Relaxed structures from a DFT study of an O vacancy near the interface of SiO2 on Si3N4

They can include metastable forms and reference structures, such as a clean host or a free molecule. Learned potentials proposed many of the starting structures, and made any amorphous part.

A periodic cell (H11N81O74Si97, charge +1, net moment 1 μB), relaxed in r2SCAN:
263
Lattice="11.3 0 0 0 11.3 0 0.0291 0.0511 25.4063" pbc="T T T"
O 6.295 10.101 0.096
Si 6.86 8.577 0.17
N 1.805 6.465 0.322
Si 3.217 9.713 0.28
O 10.493 10.562 0.309
O 8.994 5.889 0.365
N 10.722 7.853 0.414
Si 9.654 2.228 0.66
O 4.992 5.901 0.753
N 4.197 8.336 0.769
O 11.089 2.942 0.945
N 1.681 9.255 0.863
Si 6.122 4.777 1.04
Si 1.159 2.004 1.052
N 3.783 11.121 1.075
N 8.304 3.059 1.235
Si 5.514 10.873 1.248
Si 3.481 3.811 1.306
Si 10.025 6.599 1.385
N 6.267 1.004 1.585
O 2.559 2.525 1.679
N 5.093 3.487 1.695
N 9.28 0.851 1.833
N 6.639 7.928 1.785
Si 1.55 6.127 1.942
Si 10.634 11.097 1.86
Si 7.775 1.56 2.028
N 11.223 5.504 1.982
N 0.672 0.871 2.215
N 2.734 4.953 2.323
Si 5.039 8.377 2.33
N 7.113 5.248 2.401
Si 1.32 9.178 2.56
Si 5.523 2.128 2.694
Si 8.038 3.854 2.733
N 10.993 9.753 2.85
N 5.218 10.013 2.773
Si 7.407 6.889 2.9
N 9.158 7.063 2.908
H 10.283 9.03 2.915
Si 3.773 10.99 2.869
N 1.499 7.53 3.059
N 7.09 2.518 3.372
Si 10.991 4.618 3.426
H 3.697 6.8 3.438
N 2.394 10.167 3.503
N 4.321 1.238 3.621
N 0.88 3.427 3.738
N 9.477 3.872 3.691
N 4.447 7.438 3.664
Si 0.708 1.693 3.822
Si 2.396 4.232 3.834
H 9.691 1.534 3.859
N 10.462 1.316 4.469
Si 9.699 6.738 4.542
N 11.187 5.991 4.637
N 6.874 7.23 4.581
N 2.441 5.657 4.722
Si 1.377 6.915 4.706
N 1.957 1.134 4.896
N 3.441 3.506 4.979
Si 3.532 1.842 5.092
Si 1.899 10.703 5.085
H 7.398 2.386 5.188
Si 5.259 7.147 5.151
N 8.55 5.516 5.271
Si 9.048 3.891 5.39
N 0.336 10.392 5.671
Si 10.291 0.295 5.773
N 8.043 2.653 5.943
N 9.278 7.786 5.852
Si 3.314 4.963 5.956
N 4.877 5.634 6.032
Si 7.82 6.839 5.978
N 1.869 7.697 6.192
N 3.085 10.137 6.228
H 10.922 4.892 6.271
N 8.922 10.679 6.271
H 5.558 10.655 6.436
N 5.09 8.249 6.523
N 10.211 4.235 6.592
N 4.181 1.523 6.676
Si 3.373 8.515 6.773
Si 9.311 9.093 6.91
Si 4.285 11.124 6.975
N 10.75 0.857 7.294
N 2.276 5.166 7.361
N 7.009 6.544 7.427
Si 0.376 10.639 7.374
Si 7.453 2.47 7.548
Si 5.792 5.256 7.456
N 6.061 3.531 7.65
Si 1.835 6.8 7.729
N 7.707 9.154 7.75
Si 7.985 10.896 7.756
N 6.795 0.861 7.921
Si 6.335 8.135 7.868
N 10.77 9.294 7.956
Si 4.662 2.538 8.086
N 1.638 0.216 8.152
N 0.56 3.179 8.24
Si 10.231 3.808 8.249
N 3.185 7.687 8.305
Si 0.529 1.497 8.405
N 8.919 2.724 8.491
Si 1.955 4.074 8.629
N 4.215 10.84 8.702
N 3.244 3.073 8.872
N 4.897 5.534 8.866
N 0.596 6.962 8.935
Si 5.66 0.368 9.248
N 8.89 11.179 9.188
Si 0.246 8.614 9.312
Si 2.596 10.97 9.45
Si 4.296 7.017 9.453
N 5.617 8.148 9.469
Si 9.402 1.481 9.597
N 10.199 4.901 9.553
H 5.26 4.975 9.631
N 5.09 1.861 9.708
N 1.696 9.55 9.877
N 11.094 1.311 9.972
H 9.341 4.905 10.086
N 1.691 4.823 10.162
Si 0.243 5.757 10.201
N 6.478 10.644 10.293
Si 3.561 2.3 10.426
N 2.41 0.998 10.679
Si 8.059 11.184 10.685
N 10.895 8.693 10.894
Si 5.866 9.142 10.858
N 8.433 1.591 10.983
N 3.844 6.505 11.04
H 8.789 7.053 11.028
Si 0.641 0.884 11.397
Si 2.913 5.027 11.36
Si 1.164 9.225 11.481
N 3.663 3.487 11.708
N 11.157 6.259 11.832
Si 9.957 7.547 11.77
O 7.046 8.743 11.935
N 4.462 9.187 11.916
N 8.707 10.768 12.239
Si 3.754 7.652 12.333
N 0.933 10.693 12.285
N 2.023 8.022 12.407
Si 9.075 1.188 12.502
N 10.774 1.623 12.614
O 2.212 5.416 12.783
Si 1.138 6.622 12.946
O 5.587 4.749 12.968
Si 7.439 9.943 13.013
N 6.09 11.073 13.028
Si 4.513 3.538 13.265
N 9.591 8.154 13.324
Si 4.606 10.265 13.324
H 10.18 8.952 13.547
O 3.251 11.143 13.523
O 5.394 2.239 13.576
O 8.032 1.663 13.671
N 4.638 7.073 13.772
Si 1.688 10.77 13.817
Si 6.504 1.158 13.955
Si 5.973 5.963 13.969
O 7.434 6.736 13.959
Si 0.079 1.915 14.176
O 1.125 3.139 14.243
O 0.826 6.896 14.523
Si 8.402 7.941 14.544
O 0.906 0.595 14.633
O 3.575 3.719 14.612
O 1.499 9.442 14.687
N 7.568 9.45 14.658
N 4.846 9.577 14.909
O 10.206 2.17 15.24
Si 4.513 7.951 15.265
Si 2.219 3.33 15.444
O 6.094 5.168 15.394
O 6.402 0.551 15.469
Si 1.52 8.037 15.474
Si 6.292 10.212 15.642
O 3.043 7.66 15.851
O 9.143 7.788 15.968
O 2.324 1.916 16.284
O 5.649 7.447 16.34
O 1.613 4.481 16.46
O 10.541 5.813 16.845
Si 6.322 6.007 16.76
Si 10.201 2.078 16.854
O 0.801 8.244 16.895
Si 9.321 6.795 17.231
O 11.27 0.947 17.305
O 8.654 1.937 17.25
O 7.853 6.085 17.289
O 6.188 10.004 17.253
Si 1.591 0.918 17.404
Si 0.303 4.738 17.423
O 1.91 10.599 17.498
O 10.757 3.392 17.566
O 5.502 5.289 17.914
Si 1.191 9.26 18.116
O 4.56 2.981 18.495
O 4.367 0.26 18.622
Si 5.829 10.867 18.588
O 6.813 0.812 18.678
Si 7.889 1.975 18.67
O 9.646 7.502 18.666
O 11.062 9.707 18.741
O 2.192 1.595 18.754
O 0.674 5.17 18.924
O 7.127 3.385 18.993
Si 5.646 4.112 19.012
Si 3.771 1.691 19.108
O 2.068 8.4 19.21
Si 9.944 8.847 19.538
O 9.017 1.544 19.741
O 8.524 9.585 19.75
O 5.996 9.949 19.923
O 3.835 6.537 20.182
Si 0.782 4.978 20.526
Si 2.522 7.459 20.48
O 3.883 1.976 20.696
O 1.881 3.808 20.76
Si 7.337 9.858 20.835
Si 4.912 5.495 20.868
O 1.343 6.44 20.997
O 10.569 8.733 21.044
Si 8.961 0.991 21.26
O 10.682 4.527 21.284
Si 3.176 3.181 21.506
O 7.667 11.315 21.518
O 10.243 0.064 21.589
O 2.923 8.455 21.711
O 5.916 6.381 21.806
O 4.164 4.42 21.851
O 7.22 8.678 21.948
O 8.96 2.399 22.076
Si 10.834 9.952 22.106
O 1.117 10.246 22.331
Si 10.069 3.533 22.454
Si 6.809 7.329 22.777
O 2.715 2.467 22.857
Si 2.195 9.201 22.932
O 11.307 2.638 22.969
O 8.113 6.466 23.25
O 10.131 9.457 23.475
Si 1.417 2.912 23.668
O 9.382 4.317 23.709
O 1.427 4.597 23.734
O 1.28 8.141 23.77
O 3.667 6.501 23.953
O 3.217 9.827 24.042
N 6.099 7.729 24.313
Si 8.35 5.348 24.411
Si 2.523 5.482 24.551
H 9.589 1.76 24.708
O 1.493 1.852 24.902
O 6.932 4.748 24.99
Si 4.695 7.131 25.074
Si 9.953 9.245 25.054
O 3.335 4.215 25.168
O 8.437 8.845 25.312
Si 1.078 7.982 25.358

A periodic cell (H11N81O74Si97, charge +2), relaxed in HSE06:
263
Lattice="11.3 0 0 0 11.3 0 0.0291 0.0511 25.4063" pbc="T T T"
O 8.458 8.823 0.094
O 6.33 10.157 0.155
N 1.914 6.489 0.271
Si 6.905 8.654 0.311
Si 3.238 9.771 0.316
O 10.553 10.588 0.31
O 9.05 5.9 0.387
N 10.774 7.851 0.424
Si 9.643 2.247 0.648
O 5.009 5.886 0.679
O 11.116 2.92 0.827
N 4.21 8.375 0.779
N 1.715 9.271 0.877
Si 1.185 2.007 0.986
Si 6.177 4.782 1.045
N 3.806 11.167 1.099
N 8.327 3.108 1.271
Si 3.521 3.819 1.287
Si 5.534 10.927 1.299
Si 10.053 6.623 1.428
N 6.301 1.043 1.626
O 2.585 2.541 1.593
N 5.13 3.508 1.677
N 9.291 0.878 1.791
N 6.612 7.942 1.845
Si 1.589 6.137 1.933
Si 10.654 11.142 1.874
N 11.271 5.513 1.966
Si 7.809 1.61 2.07
N 0.714 0.893 2.171
N 2.767 4.957 2.294
N 7.129 5.287 2.398
Si 5.037 8.418 2.401
Si 1.331 9.197 2.576
Si 5.551 2.167 2.72
Si 8.07 3.907 2.789
N 11.012 9.777 2.834
N 5.214 10.056 2.797
N 9.173 7.105 2.895
Si 3.772 11.037 2.897
Si 7.413 6.91 2.968
N 1.519 7.539 3.043
H 10.291 9.079 2.975
N 7.108 2.566 3.397
Si 11.021 4.624 3.436
H 3.613 6.903 3.499
N 2.405 10.187 3.509
N 4.332 1.282 3.624
N 0.914 3.42 3.69
N 9.527 3.857 3.715
N 4.409 7.487 3.697
Si 0.738 1.69 3.8
Si 2.418 4.233 3.819
H 9.762 1.876 4.086
N 10.492 1.262 4.412
Si 9.673 6.708 4.538
N 11.186 5.997 4.615
N 6.832 7.365 4.578
N 2.441 5.66 4.696
Si 1.369 6.911 4.708
N 1.981 1.135 4.88
N 3.451 3.521 4.975
Si 3.54 1.86 5.108
N 8.447 5.545 5.088
Si 1.904 10.712 5.104
H 7.423 2.463 5.198
Si 5.252 7.196 5.171
Si 9.048 4.013 5.445
N 0.335 10.401 5.662
Si 10.293 0.298 5.761
N 9.274 7.76 5.847
Si 3.313 4.981 5.95
Si 7.796 6.83 5.922
N 8.074 2.707 5.951
N 4.872 5.655 6.019
N 1.876 7.678 6.199
N 3.077 10.131 6.239
N 8.928 10.669 6.26
H 10.873 4.985 6.369
H 5.552 10.661 6.43
N 10.185 4.296 6.645
N 5.07 8.264 6.557
N 4.176 1.526 6.686
Si 3.363 8.511 6.802
Si 9.298 9.073 6.89
Si 4.279 11.123 6.978
N 10.736 0.843 7.298
N 2.282 5.153 7.356
Si 5.794 5.258 7.435
N 7.006 6.538 7.392
Si 0.352 10.626 7.373
Si 7.473 2.478 7.544
N 6.067 3.53 7.648
Si 1.835 6.777 7.737
N 7.695 9.149 7.725
Si 7.98 10.884 7.733
N 6.795 0.858 7.916
Si 6.332 8.12 7.853
N 10.76 9.271 7.945
N 1.627 0.192 8.142
Si 4.684 2.535 8.095
Si 10.259 3.781 8.238
N 0.594 3.146 8.267
N 3.169 7.674 8.328
Si 0.53 1.483 8.402
N 8.932 2.702 8.496
Si 1.965 4.052 8.626
N 4.209 10.832 8.703
N 3.275 3.081 8.89
N 4.905 5.529 8.854
N 0.586 6.938 8.934
Si 5.662 0.353 9.239
N 8.874 11.143 9.177
Si 0.232 8.588 9.3
Si 4.301 7 9.449
Si 2.585 10.955 9.435
N 5.621 8.129 9.467
Si 9.399 1.444 9.572
N 10.223 4.846 9.58
H 5.284 4.969 9.609
N 5.095 1.842 9.715
N 1.682 9.533 9.872
N 11.079 1.256 9.958
H 9.379 4.808 10.132
N 1.717 4.826 10.159
Si 0.247 5.727 10.194
N 6.46 10.625 10.306
Si 3.565 2.282 10.42
N 2.401 0.983 10.67
Si 8.049 11.154 10.665
N 10.891 8.655 10.897
Si 5.867 9.112 10.85
N 8.423 1.553 10.964
H 8.782 7.01 11.039
N 3.875 6.476 11.056
Si 0.638 0.846 11.355
Si 2.926 5.01 11.354
Si 1.158 9.195 11.466
N 3.672 3.466 11.729
N 11.161 6.229 11.835
Si 9.956 7.506 11.77
O 7.041 8.711 11.938
N 4.475 9.135 11.938
N 8.69 10.741 12.234
Si 3.751 7.612 12.343
N 0.921 10.667 12.265
N 2.027 8.003 12.419
Si 9.057 1.157 12.475
N 10.76 1.579 12.579
O 2.231 5.407 12.785
Si 1.137 6.596 12.929
Si 7.429 9.916 12.998
O 5.594 4.696 13.102
N 6.071 11.033 13.051
Si 4.482 3.501 13.29
N 9.568 8.106 13.34
Si 4.592 10.217 13.32
H 10.139 8.92 13.544
O 3.234 11.076 13.531
O 5.35 2.199 13.637
O 8.009 1.635 13.654
N 4.612 7.037 13.839
Si 1.662 10.736 13.785
Si 6.488 1.126 13.948
Si 0.079 1.879 14.109
Si 5.937 5.937 14.064
O 7.395 6.696 14.071
O 1.118 3.106 14.193
O 0.795 6.858 14.51
O 0.92 0.587 14.613
Si 8.383 7.923 14.56
O 3.546 3.713 14.653
O 1.407 9.43 14.675
N 7.551 9.427 14.656
N 4.825 9.55 14.926
O 10.214 2.145 15.184
Si 4.438 7.947 15.297
Si 2.162 3.306 15.415
Si 1.445 8.024 15.442
O 6.393 0.531 15.48
O 6.053 5.196 15.556
Si 6.276 10.191 15.617
O 2.962 7.676 15.861
O 9.067 7.789 16.022
O 2.336 1.903 16.272
O 1.45 4.385 16.454
O 5.469 7.451 16.5
Si 10.206 1.976 16.772
O 10.387 5.793 16.908
Si 6.249 6.098 16.881
O 0.73 8.237 16.875
O 8.72 1.502 17.155
O 6.162 9.959 17.241
Si 1.616 0.873 17.338
O 11.316 0.934 17.276
Si 9.249 6.856 17.316
Si 0.136 4.669 17.402
O 1.939 10.566 17.435
O 10.522 3.35 17.526
O 7.735 6.22 17.484
O 4.571 2.634 18.005
O 5.468 5.172 18.037
Si 1.182 9.252 18.06
Si 5.746 3.64 18.18
Si 7.968 1.691 18.538
O 7.205 3.185 18.513
Si 5.809 10.718 18.617
O 6.762 0.7 18.723
O 2.195 1.514 18.736
O 9.643 7.578 18.73
O 11.099 9.742 18.746
O 4.346 0.108 18.783
O 0.565 5.084 18.89
Si 3.763 1.583 19.031
O 2.086 8.398 19.147
Si 9.984 8.927 19.586
O 8.989 1.528 19.742
O 8.575 9.683 19.809
O 6.03 9.806 19.938
O 4.028 2.342 20.431
Si 0.7 5.069 20.486
Si 2.297 7.652 20.576
O 1.966 4.082 20.74
O 3.627 6.714 20.82
O 1.091 6.602 20.901
Si 7.359 9.889 20.869
O 10.631 8.878 21.089
Si 8.867 1.053 21.292
O 10.66 4.544 21.27
Si 3.207 3.332 21.422
O 7.553 0.094 21.499
O 10.108 0.129 21.701
O 2.625 8.806 21.662
O 8.895 2.49 22.034
O 4.248 4.459 21.978
O 7.32 8.749 22.019
Si 4.379 6.052 22.074
O 5.881 6.548 22.103
Si 10.74 10.05 22.232
Si 10.05 3.565 22.448
O 2.663 2.428 22.621
O 0.956 10.493 22.612
O 11.291 2.651 22.918
Si 6.941 7.464 22.931
Si 2.08 9.426 23.033
O 8.206 6.545 23.314
O 10.016 9.432 23.527
Si 1.434 2.866 23.566
O 1.504 4.565 23.65
O 9.405 4.36 23.697
O 3.76 6.426 23.721
O 1.301 8.215 23.787
O 3.218 9.928 24.072
N 6.174 7.832 24.407
Si 2.529 5.437 24.54
Si 8.406 5.381 24.451
H 9.499 1.82 24.684
O 1.575 1.868 24.822
O 6.972 4.791 24.976
O 3.404 4.233 25.129
Si 4.793 7.206 25.144
Si 9.982 9.262 25.131
Si 1.118 8.011 25.374

A periodic cell (H11N81O74Si97, charge +1, net moment 1 μB), relaxed in HSE06:
263
Lattice="11.3 0 0 0 11.3 0 0.0291 0.0511 25.4063" pbc="T T T"
O 8.446 8.825 0.07
O 6.325 10.164 0.145
N 1.911 6.506 0.275
Si 6.892 8.656 0.288
Si 3.228 9.777 0.304
O 10.533 10.592 0.312
O 9.047 5.896 0.377
N 10.762 7.862 0.415
Si 9.638 2.261 0.661
O 4.997 5.9 0.677
N 4.202 8.381 0.764
O 11.098 2.95 0.883
N 1.706 9.282 0.875
Si 1.164 2.024 1.012
Si 6.164 4.796 1.038
N 3.799 11.173 1.09
N 8.312 3.113 1.269
Si 3.509 3.828 1.284
Si 5.526 10.93 1.289
Si 10.046 6.63 1.413
N 6.292 1.048 1.622
O 2.575 2.549 1.604
N 5.119 3.518 1.673
N 9.282 0.886 1.8
N 6.608 7.95 1.829
Si 1.584 6.15 1.93
Si 10.642 11.145 1.873
N 11.266 5.527 1.962
Si 7.798 1.616 2.068
N 0.7 0.897 2.184
N 2.757 4.966 2.292
N 7.118 5.296 2.394
Si 5.029 8.42 2.381
Si 1.325 9.207 2.572
Si 5.541 2.175 2.712
Si 8.058 3.915 2.784
N 11.003 9.782 2.835
N 5.207 10.058 2.787
N 9.167 7.112 2.884
Si 3.767 11.041 2.887
Si 7.408 6.922 2.954
N 1.515 7.551 3.043
H 10.286 9.077 2.959
N 7.096 2.574 3.394
Si 11.014 4.633 3.426
H 3.616 6.899 3.488
N 2.399 10.197 3.504
N 4.325 1.286 3.616
N 0.906 3.429 3.692
N 9.519 3.867 3.707
N 4.408 7.489 3.683
Si 0.729 1.699 3.807
Si 2.411 4.241 3.815
H 9.751 1.881 4.087
N 10.485 1.278 4.422
Si 9.67 6.718 4.527
N 11.182 6.006 4.607
N 6.832 7.376 4.567
N 2.438 5.668 4.692
Si 1.366 6.92 4.704
N 1.977 1.145 4.88
N 3.449 3.528 4.967
Si 3.538 1.867 5.101
N 8.446 5.555 5.082
Si 1.903 10.721 5.099
H 7.424 2.472 5.194
Si 5.252 7.205 5.159
Si 9.048 4.024 5.439
N 0.335 10.41 5.658
Si 10.293 0.307 5.765
N 9.274 7.772 5.834
N 8.077 2.716 5.944
Si 3.315 4.989 5.942
Si 7.795 6.843 5.911
N 4.875 5.662 6.005
N 1.876 7.687 6.192
N 3.079 10.138 6.229
N 8.929 10.677 6.256
H 10.871 4.998 6.364
H 5.554 10.668 6.415
N 5.072 8.273 6.544
N 10.186 4.306 6.638
N 4.182 1.533 6.673
Si 3.365 8.519 6.794
Si 9.301 9.081 6.884
Si 4.284 11.129 6.967
N 10.739 0.848 7.299
N 2.285 5.16 7.347
Si 5.797 5.265 7.423
N 7.007 6.547 7.38
Si 0.356 10.633 7.37
Si 7.479 2.485 7.538
N 6.072 3.538 7.635
Si 1.839 6.784 7.73
N 7.699 9.155 7.717
Si 7.984 10.891 7.733
Si 6.334 8.129 7.846
N 6.8 0.865 7.903
N 10.763 9.276 7.936
N 1.633 0.199 8.13
Si 4.688 2.542 8.084
Si 10.264 3.788 8.232
N 0.598 3.152 8.255
N 3.175 7.68 8.316
Si 0.537 1.489 8.401
N 8.938 2.707 8.489
Si 1.969 4.059 8.618
N 4.215 10.839 8.69
N 4.91 5.536 8.84
N 3.279 3.085 8.874
N 0.59 6.944 8.923
Si 5.668 0.36 9.229
N 8.88 11.151 9.171
Si 0.24 8.595 9.293
Si 4.306 7.007 9.442
Si 2.591 10.963 9.426
N 5.626 8.137 9.455
Si 9.408 1.449 9.569
N 10.23 4.854 9.572
H 5.282 4.974 9.595
N 5.101 1.849 9.699
N 1.69 9.54 9.856
N 11.088 1.261 9.954
N 1.724 4.833 10.147
H 9.39 4.814 10.128
Si 0.255 5.735 10.189
N 6.47 10.632 10.287
Si 3.571 2.291 10.411
N 2.408 0.991 10.655
Si 8.055 11.163 10.664
Si 5.877 9.121 10.843
N 10.904 8.663 10.886
N 8.436 1.561 10.96
N 3.882 6.481 11.039
H 8.799 7.018 11.024
Si 2.937 5.014 11.344
Si 0.645 0.852 11.358
Si 1.174 9.199 11.457
N 3.681 3.471 11.709
N 11.172 6.238 11.825
Si 9.966 7.516 11.763
O 7.062 8.722 11.914
N 4.487 9.142 11.92
N 8.705 10.747 12.223
Si 3.772 7.615 12.335
N 0.942 10.67 12.254
N 2.042 8.004 12.396
Si 9.073 1.162 12.475
N 10.777 1.586 12.576
O 2.237 5.409 12.769
Si 1.153 6.604 12.921
O 5.603 4.709 13.046
Si 7.447 9.916 12.994
N 6.091 11.036 13.028
Si 4.508 3.509 13.274
N 9.581 8.119 13.323
Si 4.615 10.219 13.314
H 10.164 8.92 13.543
O 3.257 11.085 13.508
O 8.024 1.639 13.644
O 5.372 2.199 13.59
N 4.631 7.04 13.805
Si 1.689 10.739 13.778
Si 6.502 1.128 13.94
Si 5.962 5.933 14.037
O 7.419 6.701 14.009
Si 0.097 1.882 14.116
O 1.136 3.106 14.196
O 0.819 6.87 14.498
Si 8.395 7.914 14.546
O 0.935 0.582 14.596
O 3.563 3.71 14.618
N 7.566 9.423 14.645
O 1.45 9.426 14.658
N 4.845 9.543 14.907
O 10.226 2.134 15.181
Si 4.482 7.93 15.283
Si 2.198 3.302 15.415
Si 1.485 8.025 15.438
O 6.404 0.522 15.457
O 6.075 5.179 15.491
Si 6.29 10.186 15.615
O 3 7.666 15.845
O 9.11 7.778 15.989
O 2.358 1.892 16.252
O 1.497 4.394 16.444
O 5.542 7.425 16.432
Si 10.211 1.978 16.778
O 10.448 5.802 16.892
Si 6.256 6.017 16.863
O 0.765 8.242 16.863
O 8.722 1.546 17.157
O 6.17 9.967 17.231
O 0.035 0.934 17.26
Si 1.639 0.888 17.349
Si 9.266 6.827 17.282
Si 0.182 4.669 17.392
O 7.777 6.177 17.406
O 1.947 10.571 17.444
O 10.574 3.353 17.509
O 5.472 5.237 18.034
Si 1.193 9.258 18.058
O 4.622 2.741 18.176
Si 7.932 1.799 18.526
O 7.229 3.261 18.546
Si 5.815 10.768 18.592
O 4.35 0.141 18.733
O 6.798 0.712 18.715
O 2.213 1.541 18.725
O 9.648 7.56 18.701
O 11.098 9.729 18.735
Si 5.707 3.816 18.78
O 0.604 5.072 18.889
Si 3.794 1.634 19.033
O 2.08 8.388 19.152
Si 9.977 8.907 19.56
O 8.99 1.543 19.714
O 8.567 9.653 19.792
O 6.017 9.831 19.911
Si 0.708 5.042 20.485
O 3.937 2.178 20.557
Si 2.299 7.629 20.569
O 1.95 4.041 20.782
O 3.628 6.688 20.812
Si 7.344 9.891 20.834
O 1.097 6.577 20.91
O 10.622 8.865 21.073
Si 8.863 1.053 21.244
O 10.652 4.534 21.258
O 7.564 0.08 21.485
Si 3.189 3.272 21.459
O 10.112 0.132 21.666
O 2.633 8.774 21.666
O 8.882 2.474 22.03
O 4.206 4.426 22.032
O 7.286 8.745 21.991
Si 4.376 6.011 22.054
O 5.874 6.513 22.112
Si 10.733 10.053 22.196
Si 10.024 3.559 22.427
O 0.954 10.483 22.581
O 2.641 2.436 22.709
O 11.26 2.657 22.935
Si 6.923 7.465 22.908
Si 2.074 9.421 23.014
O 8.197 6.565 23.314
O 10.017 9.45 23.511
Si 1.391 2.881 23.598
O 9.377 4.362 23.677
O 1.452 4.58 23.695
O 3.748 6.431 23.728
O 1.29 8.221 23.785
O 3.203 9.933 24.063
Si 8.394 5.39 24.435
N 6.155 7.837 24.39
Si 2.514 5.447 24.539
H 9.525 1.831 24.695
O 1.511 1.872 24.852
O 6.962 4.803 24.974
O 3.388 4.241 25.131
Si 4.77 7.206 25.117
Si 9.97 9.27 25.11
Si 1.109 8.022 25.37
